Relaxed structures from a DFT study of hfac adsorbed on Ir(211)

They can include metastable forms and reference structures, such as a clean host or a free molecule. Learned potentials proposed many of the starting structures, and made any amorphous part.

A slab (C5F6HIr120O2), relaxed in rev-vdW-DF2 with the first 60 atoms held:
134
Lattice="13.643 0 0 -2.7286 13.3674 0 0 0 27.5" pbc="T T F"
Ir 6.822 0 6
Ir -0.273 1.337 6
Ir 6.276 2.674 6
Ir -0.819 4.01 6
Ir 5.73 5.347 6
Ir -1.364 6.684 6
Ir 5.184 8.02 6
Ir -1.91 9.357 6
Ir 4.639 10.694 6
Ir -2.456 12.031 6
Ir 2.183 0.446 6.788
Ir 8.732 1.782 6.788
Ir 1.637 3.119 6.788
Ir 8.186 4.456 6.788
Ir 1.091 5.792 6.788
Ir 7.64 7.129 6.788
Ir 0.546 8.466 6.788
Ir 7.094 9.803 6.788
Ir 0 11.139 6.788
Ir 6.549 12.476 6.788
Ir 11.187 0.891 7.575
Ir 4.093 2.228 7.575
Ir 10.642 3.565 7.575
Ir 3.547 4.901 7.575
Ir 10.096 6.238 7.575
Ir 3.002 7.575 7.575
Ir 9.55 8.912 7.575
Ir 2.456 10.248 7.575
Ir 9.004 11.585 7.575
Ir 1.91 12.922 7.575
Ir 0 0 8.363
Ir 6.549 1.337 8.363
Ir -0.546 2.674 8.363
Ir 6.003 4.01 8.363
Ir -1.091 5.347 8.363
Ir 5.457 6.684 8.363
Ir -1.637 8.02 8.363
Ir 4.912 9.357 8.363
Ir -2.183 10.694 8.363
Ir 4.366 12.031 8.363
Ir 9.004 0.446 9.151
Ir 1.91 1.782 9.151
Ir 8.459 3.119 9.151
Ir 1.364 4.456 9.151
Ir 7.913 5.792 9.151
Ir 0.819 7.129 9.151
Ir 7.367 8.466 9.151
Ir 0.273 9.803 9.151
Ir 6.822 11.139 9.151
Ir -0.273 12.476 9.151
Ir 4.366 0.891 9.938
Ir 10.914 2.228 9.938
Ir 3.82 3.565 9.938
Ir 10.369 4.901 9.938
Ir 3.274 6.238 9.938
Ir 9.823 7.575 9.938
Ir 2.729 8.912 9.938
Ir 9.277 10.248 9.938
Ir 2.183 11.585 9.938
Ir 8.732 12.922 9.938
Ir 13.335 1.336 10.72
Ir 6.254 2.667 10.721
Ir 12.795 4.006 10.72
Ir 5.706 5.342 10.719
Ir 12.247 6.675 10.724
Ir 5.159 8.016 10.721
Ir 11.707 9.35 10.72
Ir 4.615 10.688 10.72
Ir 11.161 12.023 10.717
Ir 4.068 13.362 10.72
Ir 2.138 0.437 11.458
Ir 8.702 1.772 11.455
Ir 1.598 3.112 11.455
Ir 8.155 4.452 11.454
Ir 1.052 5.785 11.455
Ir 7.608 7.126 11.455
Ir 0.508 8.458 11.456
Ir 7.069 9.795 11.452
Ir -0.031 11.133 11.452
Ir 6.517 12.468 11.45
Ir 11.202 0.866 12.299
Ir 4.097 2.23 12.26
Ir 10.644 3.57 12.266
Ir 3.549 4.902 12.258
Ir 10.091 6.276 12.306
Ir 3.003 7.575 12.259
Ir 9.553 8.919 12.305
Ir 2.461 10.25 12.26
Ir 9.006 11.581 12.266
Ir 1.915 12.925 12.26
Ir 13.64 0.003 13.118
Ir 6.547 1.333 13.141
Ir 13.095 2.675 13.139
Ir 5.996 4.006 13.145
Ir 12.546 5.351 13.143
Ir 5.439 6.674 13.141
Ir -1.633 8.028 13.136
Ir -2.175 10.7 13.118
Ir 4.357 12.034 13.142
Ir 4.912 9.359 13.155
Ir 9.003 0.437 13.784
Ir 1.894 1.781 13.782
Ir 8.423 3.113 13.775
Ir 1.342 4.454 13.78
Ir 7.882 5.779 13.778
Ir 0.801 7.127 13.782
Ir 7.313 8.435 13.765
Ir 0.258 9.804 13.779
Ir 6.768 11.141 13.761
Ir -0.282 12.474 13.776
Ir 4.266 0.872 14.503
Ir 10.801 2.237 14.506
Ir 3.716 3.546 14.501
Ir 10.265 4.854 14.503
Ir 3.171 6.217 14.503
Ir 2.63 8.893 14.502
Ir 2.085 11.566 14.503
Ir 9.746 7.545 14.558
Ir 9.197 10.239 14.554
Ir 8.636 12.909 14.58
C 9.694 11.131 16.399
O 9.282 12.423 16.42
O 9.482 7.786 16.606
C 8.659 10.071 16.598
F -1.7 11.901 16.605
F 11.604 9.752 16.851
H 7.702 10.501 16.922
C 11.07 10.979 17.054
C 8.909 8.755 17.164
F 6.952 8.289 18.393
F 10.954 11.152 18.396
C 8.295 8.455 18.545
F 8.8 7.345 19.092
F 8.486 9.487 19.393

A slab (C5F6HIr120O2), relaxed in rev-vdW-DF2 with the first 60 atoms held:
134
Lattice="13.643 0 0 -2.7286 13.3674 0 0 0 27.5" pbc="T T F"
Ir 6.822 0 6
Ir -0.273 1.337 6
Ir 6.276 2.674 6
Ir -0.819 4.01 6
Ir 5.73 5.347 6
Ir -1.364 6.684 6
Ir 5.184 8.02 6
Ir -1.91 9.357 6
Ir 4.639 10.694 6
Ir -2.456 12.031 6
Ir 2.183 0.446 6.788
Ir 8.732 1.782 6.788
Ir 1.637 3.119 6.788
Ir 8.186 4.456 6.788
Ir 1.091 5.792 6.788
Ir 7.64 7.129 6.788
Ir 0.546 8.466 6.788
Ir 7.094 9.803 6.788
Ir 0 11.139 6.788
Ir 6.549 12.476 6.788
Ir 11.187 0.891 7.575
Ir 4.093 2.228 7.575
Ir 10.642 3.565 7.575
Ir 3.547 4.901 7.575
Ir 10.096 6.238 7.575
Ir 3.002 7.575 7.575
Ir 9.55 8.912 7.575
Ir 2.456 10.248 7.575
Ir 9.004 11.585 7.575
Ir 1.91 12.922 7.575
Ir 0 0 8.363
Ir 6.549 1.337 8.363
Ir -0.546 2.674 8.363
Ir 6.003 4.01 8.363
Ir -1.091 5.347 8.363
Ir 5.457 6.684 8.363
Ir -1.637 8.02 8.363
Ir 4.912 9.357 8.363
Ir -2.183 10.694 8.363
Ir 4.366 12.031 8.363
Ir 9.004 0.446 9.151
Ir 1.91 1.782 9.151
Ir 8.459 3.119 9.151
Ir 1.364 4.456 9.151
Ir 7.913 5.792 9.151
Ir 0.819 7.129 9.151
Ir 7.367 8.466 9.151
Ir 0.273 9.803 9.151
Ir 6.822 11.139 9.151
Ir -0.273 12.476 9.151
Ir 4.366 0.891 9.938
Ir 10.914 2.228 9.938
Ir 3.82 3.565 9.938
Ir 10.369 4.901 9.938
Ir 3.274 6.238 9.938
Ir 9.823 7.575 9.938
Ir 2.729 8.912 9.938
Ir 9.277 10.248 9.938
Ir 2.183 11.585 9.938
Ir 8.732 12.922 9.938
Ir 13.345 1.331 10.719
Ir 6.25 2.669 10.719
Ir 12.8 4.006 10.719
Ir 5.696 5.346 10.722
Ir 12.256 6.679 10.721
Ir 5.155 8.015 10.72
Ir 11.709 9.352 10.719
Ir 4.607 10.685 10.721
Ir 11.162 12.027 10.72
Ir 4.065 13.362 10.718
Ir 2.155 0.438 11.453
Ir 8.699 1.777 11.455
Ir 1.605 3.11 11.454
Ir 8.138 4.449 11.462
Ir 1.063 5.786 11.454
Ir 7.603 7.122 11.456
Ir 0.515 8.463 11.455
Ir 7.056 9.795 11.455
Ir -0.032 11.135 11.453
Ir 6.511 12.47 11.457
Ir 11.192 0.893 12.26
Ir 4.094 2.221 12.269
Ir 10.646 3.568 12.259
Ir 3.559 4.873 12.296
Ir 10.102 6.241 12.261
Ir 3.005 7.576 12.268
Ir 9.556 8.915 12.26
Ir 2.452 10.284 12.304
Ir 9.009 11.587 12.261
Ir 1.902 12.928 12.29
Ir 6.557 1.338 13.11
Ir 13.08 2.68 13.14
Ir 5.989 4.01 13.135
Ir -1.092 5.345 13.145
Ir 5.454 6.684 13.141
Ir 12.004 8.023 13.146
Ir 4.91 9.358 13.138
Ir 11.451 10.693 13.145
Ir 4.374 12.032 13.122
Ir 0.003 0.001 13.155
Ir 8.991 0.447 13.782
Ir 1.85 1.786 13.76
Ir 8.445 3.115 13.782
Ir 1.357 4.446 13.78
Ir 7.895 5.789 13.783
Ir 0.786 7.127 13.775
Ir 7.347 8.464 13.78
Ir 0.248 9.799 13.78
Ir 6.806 11.138 13.782
Ir -0.311 12.46 13.771
Ir 10.815 2.21 14.504
Ir 10.267 4.882 14.504
Ir 3.163 6.243 14.505
Ir 9.719 7.556 14.501
Ir 2.626 8.864 14.502
Ir 9.174 10.228 14.503
Ir 8.634 12.904 14.503
Ir 4.306 0.888 14.557
Ir 3.734 3.563 14.584
Ir 2.114 11.564 14.556
C 5.276 1.004 16.42
C 3.917 1.607 16.512
H 6.063 1.766 16.518
O 3.83 2.962 16.502
O 2.656 11.947 16.523
F 1.595 1.378 16.98
C 2.934 13.081 16.98
C 2.824 0.987 17.383
F 0.129 13 17.367
F 7.843 0.143 17.77
C 3.886 13.103 18.191
F 2.976 1.381 18.67
F 4.01 11.901 18.76
F 6.183 0.617 19.118

A slab (C5F6HIr120O2), relaxed in rev-vdW-DF2 with the first 60 atoms held:
134
Lattice="13.643 0 0 -2.7286 13.3674 0 0 0 27.5" pbc="T T F"
Ir 6.822 0 6
Ir -0.273 1.337 6
Ir 6.276 2.674 6
Ir -0.819 4.01 6
Ir 5.73 5.347 6
Ir -1.364 6.684 6
Ir 5.184 8.02 6
Ir -1.91 9.357 6
Ir 4.639 10.694 6
Ir -2.456 12.031 6
Ir 2.183 0.446 6.788
Ir 8.732 1.782 6.788
Ir 1.637 3.119 6.788
Ir 8.186 4.456 6.788
Ir 1.091 5.792 6.788
Ir 7.64 7.129 6.788
Ir 0.546 8.466 6.788
Ir 7.094 9.803 6.788
Ir 0 11.139 6.788
Ir 6.549 12.476 6.788
Ir 11.187 0.891 7.575
Ir 4.093 2.228 7.575
Ir 10.642 3.565 7.575
Ir 3.547 4.901 7.575
Ir 10.096 6.238 7.575
Ir 3.002 7.575 7.575
Ir 9.55 8.912 7.575
Ir 2.456 10.248 7.575
Ir 9.004 11.585 7.575
Ir 1.91 12.922 7.575
Ir 0 0 8.363
Ir 6.549 1.337 8.363
Ir -0.546 2.674 8.363
Ir 6.003 4.01 8.363
Ir -1.091 5.347 8.363
Ir 5.457 6.684 8.363
Ir -1.637 8.02 8.363
Ir 4.912 9.357 8.363
Ir -2.183 10.694 8.363
Ir 4.366 12.031 8.363
Ir 9.004 0.446 9.151
Ir 1.91 1.782 9.151
Ir 8.459 3.119 9.151
Ir 1.364 4.456 9.151
Ir 7.913 5.792 9.151
Ir 0.819 7.129 9.151
Ir 7.367 8.466 9.151
Ir 0.273 9.803 9.151
Ir 6.822 11.139 9.151
Ir -0.273 12.476 9.151
Ir 4.366 0.891 9.938
Ir 10.914 2.228 9.938
Ir 3.82 3.565 9.938
Ir 10.369 4.901 9.938
Ir 3.274 6.238 9.938
Ir 9.823 7.575 9.938
Ir 2.729 8.912 9.938
Ir 9.277 10.248 9.938
Ir 2.183 11.585 9.938
Ir 8.732 12.922 9.938
Ir 13.337 1.335 10.724
Ir 6.253 2.672 10.72
Ir 12.792 4.005 10.719
Ir 5.706 5.343 10.719
Ir 12.247 6.673 10.722
Ir 5.158 8.018 10.719
Ir 11.708 9.351 10.713
Ir 4.614 10.691 10.72
Ir 11.16 12.027 10.716
Ir 4.068 13.364 10.719
Ir 7.067 9.801 11.449
Ir 2.146 0.44 11.456
Ir 8.704 1.774 11.456
Ir 1.596 3.111 11.454
Ir 8.158 4.454 11.454
Ir 1.052 5.784 11.456
Ir 7.607 7.127 11.453
Ir 0.501 8.456 11.463
Ir -0.033 11.133 11.452
Ir 6.517 12.473 11.456
Ir 11.2 0.855 12.322
Ir 4.101 2.23 12.26
Ir 10.643 3.562 12.271
Ir 3.55 4.901 12.258
Ir 10.097 6.276 12.301
Ir 3.005 7.577 12.26
Ir 9.551 8.915 12.262
Ir 2.46 10.249 12.261
Ir 8.999 11.597 12.293
Ir 1.914 12.924 12.259
Ir 0.012 0.001 13.119
Ir 6.539 1.343 13.138
Ir 13.095 2.672 13.138
Ir 6.001 4.021 13.144
Ir 12.549 5.346 13.14
Ir 5.445 6.676 13.141
Ir 11.995 8.02 13.135
Ir 4.909 9.36 13.146
Ir -2.17 10.694 13.105
Ir 4.354 12.036 13.149
Ir 8.966 0.451 13.781
Ir 1.897 1.782 13.779
Ir 8.422 3.115 13.776
Ir 1.344 4.452 13.781
Ir 7.909 5.804 13.783
Ir 0.801 7.126 13.783
Ir 7.308 8.444 13.754
Ir 0.261 9.804 13.783
Ir 6.765 11.144 13.761
Ir -0.285 12.469 13.775
Ir 4.265 0.87 14.502
Ir 10.795 2.25 14.508
Ir 3.719 3.547 14.502
Ir 10.273 4.859 14.509
Ir 3.172 6.216 14.501
Ir 2.629 8.892 14.502
Ir 9.191 10.209 14.507
Ir 2.085 11.568 14.505
Ir 9.732 7.557 14.61
Ir 8.705 12.909 14.593
O 9.697 8.279 16.497
C 9.053 9.494 16.505
C 9.897 10.688 16.45
C 9.548 12.132 16.525
H 10.969 10.484 16.551
O 8.331 12.629 16.597
F -1.751 12.664 16.737
F 13.2 0.951 16.902
F 7.046 8.276 16.893
F 6.901 10.441 17.08
C 10.649 13.01 17.153
C 7.723 9.392 17.261
F 10.615 12.839 18.5
F 7.978 9.291 18.59
